Relaxed surfaces of Sc5Cu4Mg (P4/m)

Miller indices refer to the conventional cell with roughly a = 7.4 Å, c = 3.3 Å. A slab's termination, or an adsorbate's site, needn't be the most stable one. Unless it was free, the lattice is the bulk crystal's, which may come from another functional.

A (001) slab (16 Cu, 4 Mg and 20 Sc atoms), relaxed in r2SCAN with the first 20 atoms held:
40
Lattice="7.3621 0 0 0 7.3621 0 0 0 26.8651" pbc="T T F"
Mg 0 0 10.869
Cu 4.552 0.997 10.869
Cu 0.997 2.81 10.869
Sc 3.681 3.681 10.869
Cu 6.365 4.552 10.869
Cu 2.81 6.365 10.869
Sc 2.377 1.078 12.578
Sc 6.284 2.377 12.578
Sc 1.078 4.985 12.578
Sc 4.985 6.284 12.578
Mg 0 0 14.287
Cu 4.552 0.997 14.287
Cu 0.997 2.81 14.287
Sc 3.681 3.681 14.287
Cu 6.365 4.552 14.287
Cu 2.81 6.365 14.287
Sc 2.377 1.078 15.996
Sc 6.284 2.377 15.996
Sc 1.078 4.985 15.996
Sc 4.985 6.284 15.996
Mg 0 0 7.278
Cu 4.543 0.936 7.497
Cu 0.936 2.819 7.497
Cu 6.426 4.543 7.497
Cu 2.819 6.426 7.497
Sc 3.681 3.681 7.584
Sc 2.374 1.131 9.159
Sc 6.231 2.374 9.159
Sc 1.131 4.988 9.159
Sc 4.988 6.231 9.159
Mg 0 0 17.699
Sc 3.681 3.681 17.66
Cu 4.565 0.981 17.761
Cu 0.981 2.797 17.761
Cu 6.381 4.565 17.761
Cu 2.797 6.381 17.761
Sc 2.39 1.186 19.258
Sc 6.176 2.39 19.258
Sc 1.186 4.972 19.258
Sc 4.972 6.176 19.258

A (201) slab (20 Cu, 5 Mg and 25 Sc atoms), relaxed in r2SCAN with the first 16 atoms held:
50
Lattice="7.3621 0 0 0 10.0472 0 0 0 26.2762" pbc="T T F"
Cu 0.997 1.318 11.226
Sc 2.377 8.932 11.152
Cu 2.81 6.249 11.311
Cu 6.365 4.92 12.546
Cu 4.552 10.036 12.46
Sc 4.985 7.352 12.619
Sc 6.284 2.163 12.773
Sc 3.681 4.282 13.138
Mg 0 9.305 13.138
Sc 1.078 6.4 13.503
Sc 2.377 1.211 13.657
Cu 0.997 3.644 13.731
Cu 2.81 8.575 13.816
Cu 4.552 2.315 14.965
Cu 6.365 7.246 15.051
Sc 4.985 9.679 15.124
Sc 4.882 2.686 7.729
Cu 4.666 5.446 7.685
Cu 6.319 0.346 7.824
Sc 6.355 7.669 7.834
Mg 7.36 4.647 8.048
Sc 3.725 9.709 8.339
Sc 1.174 1.768 8.551
Cu 2.772 3.991 8.735
Sc 2.378 6.628 8.717
Cu 1.022 9.1 8.791
Cu 6.38 2.525 9.925
Cu 4.593 7.645 9.873
Sc 5.016 4.976 10.136
Sc 6.263 9.875 10.349
Sc 3.662 2.009 10.611
Mg 7.359 6.98 10.645
Sc 1.06 4.074 10.952
Sc 6.302 4.489 15.324
Mg 0.003 1.583 15.632
Sc 3.7 6.555 15.666
Sc 1.099 8.736 15.927
Sc 2.346 3.588 16.14
Cu 2.769 0.919 16.403
Cu 0.983 6.038 16.351
Cu 4.59 4.572 17.541
Cu 6.34 9.511 17.485
Sc 4.984 1.935 17.559
Sc 6.188 6.796 17.726
Sc 3.637 8.902 17.937
Mg 0.002 3.917 18.228
Sc 1.007 0.894 18.442
Sc 2.48 5.877 18.548
Cu 1.043 8.217 18.452
Cu 2.696 3.117 18.591

A (110) slab (12 Cu, 3 Mg and 15 Sc atoms), relaxed in r2SCAN with the first 14 atoms held:
30
Lattice="3.4186 0 0 0 10.4115 0 0 0 30.5173" pbc="T T F"
Sc 1.709 7.649 11.737
Sc 0 0 12.656
Mg 0 5.206 12.656
Sc 1.709 2.762 13.574
Cu 0 7.898 13.938
Sc 1.709 6.124 15.099
Cu 0 1.283 15.17
Cu 0 3.923 15.348
Sc 1.709 9.493 15.418
Cu 0 7.72 16.579
Sc 1.709 2.443 16.943
Mg 0 0 17.862
Sc 0 5.206 17.862
Sc 1.709 7.968 18.78
Mg 0 0.099 7.551
Sc 1.709 7.807 8.51
Cu 0 2.522 8.767
Sc 1.709 0.901 10.044
Cu 0 6.469 9.991
Sc 1.709 4.346 10.079
Cu 0 9.091 10.095
Cu 0 2.594 11.372
Cu 0 2.767 19.179
Sc 1.709 0.956 20.271
Cu 0 6.487 20.412
Cu 0 9.141 20.55
Sc 1.709 4.35 20.707
Cu 0 2.415 21.746
Sc 1.709 7.615 22.076
Sc 0 10.373 22.845

A (310) slab (20 Cu, 5 Mg and 25 Sc atoms), relaxed in r2SCAN:
50
Lattice="3.4186 0 0 0 23.2809 0 0 0 25.2002" pbc="T T F"
Cu 0 21.006 7.646
Sc 1.709 9.573 7.843
Mg 0 16.108 7.768
Sc 1.709 13.3 7.853
Cu 0 2.024 8.059
Sc 0 4.733 8.096
Cu 0 7.454 8.163
Sc 1.709 23.152 8.218
Sc 1.709 18.891 8.303
Cu 0 11.445 8.646
Cu 0 13.812 9.778
Sc 1.709 2.7 10.011
Sc 1.709 6.694 10.086
Cu 0 18.069 10.129
Cu 0 0.537 10.178
Sc 0 20.984 10.185
Mg 0 9.271 10.437
Sc 1.709 15.906 10.373
Cu 0 4.701 10.837
Sc 1.709 11.81 10.777
Sc 1.709 18.91 12.133
Cu 0 6.944 12.21
Sc 1.709 23.016 12.217
Cu 0 16.781 12.384
Mg 0 2.328 12.6
Sc 0 13.969 12.6
Cu 0 11.156 12.817
Sc 1.709 4.921 12.983
Cu 0 20.993 12.99
Sc 1.709 9.027 13.067
Sc 1.709 16.127 14.423
Cu 0 23.236 14.363
Sc 1.709 12.031 14.827
Mg 0 18.666 14.763
Cu 0 4.119 15.022
Sc 0 6.953 15.016
Cu 0 9.869 15.071
Sc 1.709 21.243 15.114
Sc 1.709 1.956 15.189
Cu 0 14.125 15.422
Cu 0 16.493 16.555
Sc 1.709 9.046 16.897
Sc 1.709 4.785 16.982
Cu 0 20.484 17.037
Cu 0 2.633 17.141
Sc 0 23.204 17.104
Sc 1.709 14.637 17.347
Mg 0 11.829 17.432
Sc 1.709 18.364 17.358
Cu 0 6.931 17.554

A (100) slab (8 Cu, 2 Mg and 10 Sc atoms), relaxed in r2SCAN with the first 7 atoms held:
20
Lattice="3.4186 0 0 0 7.3621 0 0 0 28.6275" pbc="T T F"
Cu 0 6.365 12.002
Sc 1.709 1.078 12.435
Sc 1.709 4.985 13.734
Cu 0 2.81 13.815
Mg 0 0 14.812
Cu 0 4.552 15.809
Sc 1.709 2.377 15.89
Mg 0 7.128 7.45
Cu 0 4.575 8.52
Sc 1.709 2.377 8.704
Sc 1.709 6.192 9.858
Cu 0 0.952 10.24
Sc 0 3.635 11.138
Sc 1.709 6.295 17.198
Cu 0 1.037 17.674
Sc 0 3.723 18.461
Cu 0 6.412 19.374
Sc 1.709 1.071 19.844
Cu 0 3.007 20.922
Sc 1.709 5.132 20.902

A (211) slab (20 Cu, 5 Mg and 25 Sc atoms), relaxed in r2SCAN with the first 17 atoms held:
50
Lattice="8.1171 0 0 -2.8795 9.6257 0 0 0 26.0641" pbc="T T F"
Sc 3.801 1.527 10.936
Sc 0.459 7.809 11.007
Sc -0.003 4.466 11.078
Cu 2.894 9.203 11.311
Cu 1.109 1.998 11.369
Sc 3.54 6.52 11.5
Mg 5.238 3.995 12.193
Sc 6.935 1.471 12.886
Cu 1.249 5.992 13.017
Cu 4.702 8.412 13.075
Sc 2.361 3.524 13.307
Sc 1.899 0.181 13.379
Sc -1.443 6.463 13.45
Cu 4.334 1.575 13.682
Cu -0.331 3.995 13.74
Sc 2.1 8.517 13.871
Mg 3.798 5.993 14.564
Mg 5.213 9.494 7.592
Sc -1.089 7.066 8.327
Cu 4.143 1.915 8.446
Cu -0.45 4.397 8.514
Sc 2.274 9.014 8.731
Sc 1.49 2.431 8.786
Sc 1.905 5.806 8.813
Cu 4.348 7.194 8.934
Cu -0.359 9.602 8.908
Sc 4.964 4.515 9.179
Mg 6.667 1.966 9.673
Sc -2.596 9.11 10.522
Cu 2.694 3.976 10.635
Cu 6.138 6.391 10.723
Sc 5.501 3.493 15.225
Cu -0.18 7.998 15.399
Cu 6.105 0.818 15.5
Sc 0.922 5.534 15.639
Sc 0.461 2.149 15.767
Sc 5.209 8.503 15.781
Cu 2.884 3.598 16.059
Cu -1.774 6.057 16.183
Sc 3.522 0.879 16.255
Mg 2.397 7.957 16.997
Sc 4.082 5.44 17.599
Cu 1.151 0.415 17.737
Cu 4.79 2.837 17.701
Sc -0.899 4.138 17.924
Sc -0.52 7.632 17.973
Sc 6.633 0.914 18.124
Cu 1.412 5.5 18.188
Cu 4.906 8.035 18.241
Sc 2.18 2.801 18.483

A (210) slab (32 Cu, 8 Mg and 40 Sc atoms), relaxed in r2SCAN:
80
Lattice="3.4186 0 0 0 32.9241 0 0 0 28.0697" pbc="T T F"
Mg 0 0.135 7.57
Sc 1.709 30.165 7.738
Sc 1.709 13.559 7.798
Sc 1.709 26.354 8.15
Sc 1.709 9.764 8.238
Cu 0 11.783 8.714
Cu 0 28.364 8.676
Cu 0 24.234 8.756
Cu 0 7.662 8.89
Sc 0 21.459 9.15
Sc 0 4.9 9.321
Cu 0 18.73 9.467
Cu 0 2.123 9.563
Cu 0 14.363 9.578
Cu 0 30.836 9.632
Sc 1.709 16.526 9.821
Sc 1.709 0.074 10.12
Mg 0 26.364 10.726
Mg 0 9.824 10.815
Sc 1.709 12.421 10.779
Sc 1.709 23.743 10.77
Sc 1.709 28.957 10.765
Sc 1.709 7.207 10.917
Sc 1.709 19.648 11.319
Sc 1.709 3.186 11.495
Cu 0 17.57 11.763
Cu 0 21.813 11.812
Cu 0 1.15 12.026
Cu 0 5.339 12.011
Sc 0 14.858 12.281
Sc 0 31.303 12.442
Cu 0 12.003 12.84
Cu 0 24.244 12.832
Cu 0 28.494 12.846
Cu 0 7.753 12.989
Sc 1.709 26.414 13.333
Sc 1.709 9.919 13.431
Mg 0 19.767 13.946
Sc 1.709 22.363 13.897
Sc 1.709 17.168 13.978
Mg 0 3.28 14.124
Sc 1.709 5.879 14.092
Sc 1.709 0.684 14.173
Sc 1.709 13.128 14.638
Sc 1.709 29.557 14.737
Cu 0 15.294 15.08
Cu 0 11.044 15.23
Cu 0 27.477 15.224
Cu 0 31.727 15.237
Sc 0 24.668 15.628
Sc 0 8.189 15.788
Cu 0 21.897 16.044
Cu 0 17.707 16.059
Cu 0 1.234 16.257
Cu 0 5.477 16.306
Sc 1.709 19.861 16.575
Sc 1.709 3.399 16.75
Sc 1.709 15.84 17.153
Sc 1.709 10.626 17.29
Mg 0 13.223 17.254
Sc 1.709 27.014 17.305
Mg 0 29.607 17.343
Sc 1.709 32.228 17.3
Sc 1.709 22.973 17.949
Sc 1.709 6.521 18.248
Cu 0 25.135 18.438
Cu 0 8.684 18.492
Cu 0 20.924 18.506
Cu 0 4.317 18.603
Sc 0 18.147 18.748
Sc 0 1.588 18.92
Cu 0 15.385 19.18
Cu 0 31.737 19.314
Cu 0 11.264 19.355
Cu 0 27.607 19.394
Sc 1.709 13.283 19.832
Sc 1.709 29.617 19.92
Sc 1.709 9.488 20.271
Sc 1.709 25.806 20.331
Mg 0 22.912 20.5

A (120) slab (32 Cu, 8 Mg and 40 Sc atoms), relaxed in r2SCAN:
80
Lattice="3.4186 0 0 0 32.9241 0 0 0 28.0736" pbc="T T F"
Sc 1.709 30.909 7.558
Sc 1.709 14.566 7.73
Sc 0 28.022 7.707
Sc 1.709 1.598 8.115
Sc 1.709 18.201 8.179
Cu 0 3.687 8.834
Cu 0 16.241 8.814
Cu 0 32.537 8.761
Cu 0 20.271 8.9
Mg 0 6.555 9.017
Mg 0 23.076 8.96
Cu 0 9.292 9.451
Cu 0 13.627 9.452
Cu 0 25.927 9.455
Cu 0 29.998 9.46
Sc 1.709 11.543 10
Sc 1.709 27.95 10.392
Sc 0 1.631 10.772
Sc 1.709 4.488 10.759
Sc 1.709 15.385 10.816
Sc 1.709 21.057 10.842
Sc 1.709 31.707 10.791
Sc 0 18.244 10.863
Sc 1.709 24.64 11.132
Sc 1.709 8.239 11.245
Cu 0 10.295 11.812
Cu 0 6.2 12.044
Cu 0 26.633 12.015
Cu 0 22.685 12.142
Mg 0 13.132 12.203
Mg 0 29.62 12.398
Cu 0 3.678 12.75
Cu 0 16.191 12.791
Cu 0 32.588 12.78
Cu 0 20.208 12.892
Sc 1.709 1.66 13.646
Sc 1.709 18.17 13.75
Sc 1.709 11.076 13.839
Sc 0 8.246 14.046
Sc 0 24.678 14.027
Sc 1.709 27.55 14.023
Sc 1.709 5.374 14.05
Sc 1.709 21.848 14.235
Sc 1.709 14.755 14.324
Sc 1.709 31.265 14.427
Cu 0 12.716 15.181
Cu 0 0.336 15.293
Cu 0 16.733 15.283
Cu 0 29.247 15.324
Mg 0 3.305 15.676
Cu 0 10.239 15.932
Mg 0 19.792 15.871
Cu 0 26.724 16.03
Cu 0 6.291 16.058
Cu 0 22.629 16.262
Sc 1.709 24.685 16.829
Sc 1.709 8.285 16.942
Sc 1.709 11.867 17.231
Sc 0 14.68 17.21
Sc 1.709 1.217 17.282
Sc 1.709 17.539 17.258
Sc 1.709 28.436 17.315
Sc 0 31.293 17.302
Sc 1.709 4.974 17.682
Sc 1.709 21.382 18.074
Cu 0 2.926 18.614
Cu 0 6.997 18.619
Cu 0 19.297 18.622
Cu 0 23.632 18.623
Mg 0 9.848 19.113
Mg 0 26.369 19.056
Cu 0 12.653 19.173
Cu 0 29.237 19.24
Cu 0 0.388 19.313
Cu 0 16.683 19.26
Sc 1.709 14.723 19.895
Sc 1.709 31.326 19.958
Sc 1.709 18.358 20.344
Sc 0 4.902 20.366
Sc 1.709 2.015 20.516

A (121) slab (40 Cu, 10 Mg and 50 Sc atoms), relaxed in r2SCAN with the first 34 atoms held:
100
Lattice="10.0472 0 0 -4.6527 15.5531 0 0 0 26.7572" pbc="T T F"
Cu 6.712 5.028 11.247
Cu 4.386 12.805 11.247
Sc 2.7 0.804 11.282
Cu 5.383 1.265 11.27
Sc 0.373 8.581 11.282
Cu 3.057 9.042 11.27
Sc -0.371 1.871 12.193
Sc -2.697 9.648 12.193
Cu 3.922 2.477 13.115
Sc 6.606 2.938 13.104
Cu 0.267 6.49 13.139
Cu 1.596 10.253 13.115
Sc 4.28 10.715 13.104
Cu -2.059 14.267 13.139
Sc 1.748 4.218 13.377
Mg 4.653 5.356 13.379
Sc 7.558 6.494 13.38
Sc -0.579 11.994 13.377
Mg 2.326 13.132 13.379
Sc 5.232 14.271 13.38
Cu 7.709 0.458 13.642
Cu -1.009 4.222 13.618
Cu 5.383 8.235 13.642
Cu -3.335 11.998 13.618
Sc 2.7 7.774 13.653
Sc 0.373 15.55 13.653
Sc 1.955 1.064 14.564
Sc -0.371 8.841 14.564
Cu 6.249 1.67 15.487
Sc 8.932 2.131 15.475
Cu 2.593 5.683 15.51
Cu 3.922 9.446 15.487
Sc 6.606 9.908 15.475
Cu 0.267 13.46 15.51
Sc 2.765 11.221 7.716
Sc 2.053 4.512 8.441
Cu -0.698 4.223 8.548
Cu -3.122 11.987 8.474
Sc -0.346 12.322 8.48
Cu 7.91 0.33 8.588
Mg -0.031 7.011 8.59
Cu 5.583 8.107 8.56
Mg -2.36 14.806 8.573
Sc 5.219 0.38 8.725
Sc 7.044 5.817 8.716
Sc 4.735 13.628 8.72
Sc 2.88 8.135 8.771
Cu 0.735 9.838 8.865
Cu 2.028 13.603 8.859
Sc 0.273 1.65 9.002
Cu 2.986 1.988 8.954
Cu 4.348 5.875 9.009
Sc -2.022 9.421 8.993
Sc 7.374 2.695 9.9
Sc 5.031 10.472 9.88
Cu 1.596 3.309 10.731
Sc 4.3 3.716 10.681
Cu -2.082 7.302 10.697
Cu -0.722 11.056 10.744
Sc 1.962 11.532 10.709
Cu -4.404 15.078 10.727
Sc -0.588 5.024 10.999
Mg 2.327 6.143 11.027
Sc 5.236 7.349 11.046
Sc -2.881 12.791 10.969
Mg 0.01 13.955 11.025
Sc 2.889 15.133 11.045
Sc 4.07 3.362 15.711
Mg 6.978 4.568 15.73
Sc 1.764 11.132 15.713
Mg 4.643 12.31 15.732
Sc -0.154 5.688 15.758
Sc -2.514 13.474 15.788
Cu 7.71 7.403 16.026
Cu -0.99 11.187 16.03
Sc 2.691 14.732 16.048
Cu 5.375 15.209 16.014
Cu 1.34 3.41 16.06
Sc 5.005 6.996 16.076
Sc 4.275 0.24 16.878
Sc 1.932 8.017 16.857
Cu 4.958 4.837 17.748
Sc 1.28 1.29 17.764
Cu 6.319 8.724 17.803
Sc -1.015 9.061 17.755
Cu 8.57 0.874 17.893
Cu 2.624 12.662 17.898
Sc 6.426 2.576 17.986
Sc 2.262 4.895 18.042
Sc 4.087 10.332 18.033
Sc -0.082 12.636 18.037
Cu 3.723 2.605 18.197
Mg -0.71 3.701 18.167
Cu -0.044 6.488 18.209
Cu 1.395 10.381 18.17
Mg -3.034 11.459 18.184
Sc 7.253 6.2 18.316
Sc 4.998 13.943 18.277
Cu -2.272 14.278 18.284
Sc 1.888 15.044 19.041

A (130) slab (20 Cu, 5 Mg and 25 Sc atoms), relaxed in r2SCAN:
50
Lattice="3.4186 0 0 0 23.2809 0 0 0 25.5188" pbc="T T F"
Cu 0 20.815 7.542
Sc 1.709 5.504 7.848
Sc 1.709 9.094 8.014
Mg 0 13.912 7.993
Sc 0 2.544 8.125
Cu 0 16.651 8.116
Cu 0 11.202 8.322
Sc 1.709 22.806 8.429
Sc 1.709 18.86 8.557
Cu 0 7.213 8.903
Cu 0 4.729 9.777
Sc 1.709 15.769 9.984
Cu 0 0.691 10.148
Sc 1.709 12.146 10.147
Mg 0 20.898 10.256
Cu 0 17.913 10.374
Sc 0 9.407 10.66
Sc 1.709 2.821 10.877
Sc 1.709 6.575 11.005
Cu 0 13.968 11.19
Sc 1.709 22.812 11.993
Sc 1.709 19.129 12.176
Cu 0 11.631 12.317
Cu 0 1.636 12.626
Mg 0 4.656 12.759
Sc 0 16.297 12.759
Cu 0 7.677 12.892
Cu 0 20.962 13.202
Sc 1.709 13.464 13.342
Sc 1.709 9.781 13.526
Cu 0 18.625 14.329
Sc 1.709 2.737 14.514
Sc 1.709 6.491 14.642
Sc 0 23.186 14.858
Cu 0 14.68 15.145
Mg 0 11.695 15.263
Cu 0 8.622 15.371
Sc 1.709 20.447 15.372
Sc 1.709 16.824 15.535
Cu 0 4.583 15.742
Cu 0 2.099 16.616
Sc 1.709 13.734 16.962
Sc 1.709 9.787 17.09
Cu 0 21.391 17.196
Sc 0 6.768 17.393
Cu 0 15.942 17.403
Sc 1.709 0.218 17.505
Mg 0 18.681 17.526
Sc 1.709 3.809 17.671
Cu 0 11.778 17.977

A (111) slab (32 Cu, 8 Mg and 40 Sc atoms), relaxed in r2SCAN with the first 32 atoms held:
80
Lattice="8.1171 0 0 -2.8795 15.9767 0 0 0 26.4279" pbc="T T F"
Cu 4.702 6.363 11.081
Cu 3.262 14.352 11.081
Sc 5.495 0.994 11.698
Sc 4.056 8.982 11.698
Mg 3.798 3.61 11.785
Sc -0.981 7.605 11.785
Mg 2.358 11.599 11.785
Sc -2.42 15.593 11.785
Sc 2.1 6.227 11.873
Sc 0.66 14.215 11.873
Cu 2.894 0.857 12.489
Cu 1.454 8.846 12.489
Sc 0.922 2.83 12.71
Sc -0.518 10.818 12.71
Cu -0.191 5.273 13.165
Cu -1.631 13.261 13.165
Cu 6.347 3.151 13.263
Cu 4.907 11.14 13.263
Sc 5.234 5.594 13.718
Sc 3.794 13.583 13.718
Cu 3.262 7.567 13.939
Cu 1.822 15.555 13.939
Sc 7.136 0.82 14.643
Sc 4.056 2.197 14.555
Mg 2.358 4.814 14.643
Sc 5.697 8.808 14.643
Sc 2.616 10.186 14.555
Mg 0.918 12.802 14.643
Sc 0.66 7.43 14.73
Sc -0.78 15.419 14.73
Cu 1.454 2.061 15.347
Cu 0.014 10.049 15.347
Cu -0.202 8.748 7.637
Cu 1.324 10.661 7.617
Sc 0.046 3.248 8.136
Sc -1.353 11.155 8.142
Cu 6.196 5.088 8.398
Cu 4.753 13.078 8.391
Mg 5.228 2.359 8.894
Sc 5.638 7.786 8.942
Mg 3.749 10.348 8.851
Sc 0.441 6.429 9.034
Sc 4.1 15.734 8.988
Sc 3.506 5.029 9.112
Sc 2.022 12.971 9.075
Sc -1.005 14.422 9.067
Cu 2.918 7.662 9.628
Cu 1.449 15.64 9.635
Sc 0.895 9.573 9.913
Sc 2.363 1.584 9.971
Cu -0.31 1.935 10.324
Cu 1.275 4.053 10.262
Cu -0.253 12.094 10.347
Cu 6.31 9.977 10.443
Sc 6.672 4.406 10.846
Sc 5.192 12.43 10.851
Sc -0.476 3.982 15.577
Sc -1.956 12.006 15.581
Cu 6.523 6.436 15.985
Cu 4.969 4.319 16.081
Cu 5.026 14.478 16.104
Cu 3.44 12.359 16.166
Sc 3.821 6.839 16.515
Sc 2.352 14.829 16.457
Cu 3.267 0.773 16.793
Cu 1.798 8.75 16.8
Sc 1.21 11.384 17.316
Sc 0.616 0.679 17.44
Sc 5.721 1.991 17.361
Sc 2.694 3.442 17.353
Sc 4.275 9.984 17.394
Sc -0.922 8.626 17.486
Mg -0.512 14.054 17.534
Mg 0.967 6.064 17.577
Cu -0.037 3.334 18.037
Cu -1.481 11.325 18.029
Sc 6.069 5.257 18.286
Sc 4.67 13.164 18.292
Cu 3.392 5.751 18.811
Cu 4.918 7.665 18.791

A (101) slab (16 Cu, 4 Mg and 20 Sc atoms), relaxed in r2SCAN with the first 15 atoms held:
40
Lattice="7.3621 0 0 0 8.1171 0 0 0 27.1731" pbc="T T F"
Cu 2.81 1.976 11.39
Sc 6.284 5.756 11.519
Sc 2.377 4.577 12.067
Cu 6.365 0.331 12.154
Sc 3.681 7.658 12.521
Cu 0.997 6.868 12.887
Sc 4.985 2.622 12.975
Sc 1.078 1.443 13.522
Cu 4.552 5.223 13.651
Mg 0 4.319 14.071
Cu 2.81 3.415 14.491
Sc 6.284 7.195 14.62
Sc 2.377 6.017 15.167
Cu 6.365 1.77 15.255
Sc 3.681 0.981 15.621
Cu 4.681 2.027 7.582
Mg 7.315 1.082 7.811
Cu 2.791 0.573 8.32
Sc 6.237 4.183 8.523
Sc 2.423 3.093 9.028
Cu 6.405 6.91 9.103
Sc 3.716 6.273 9.499
Cu 0.995 5.394 9.745
Sc 5.01 1.148 9.927
Sc 1.136 8.108 10.436
Cu 4.546 3.798 10.547
Mg 0.024 2.867 11.013
Cu 0.979 0.178 16.024
Sc 4.96 4.035 16.092
Sc 1.128 2.891 16.577
Cu 4.541 6.684 16.822
Mg 7.347 5.738 17.115
Sc 6.262 0.485 17.671
Cu 2.774 4.879 17.705
Sc 2.308 7.454 18.181
Cu 6.331 3.189 18.288
Sc 3.669 2.428 18.613
Cu 1.042 1.688 18.864
Sc 5.001 5.413 19.038
Sc 1.032 4.259 19.537
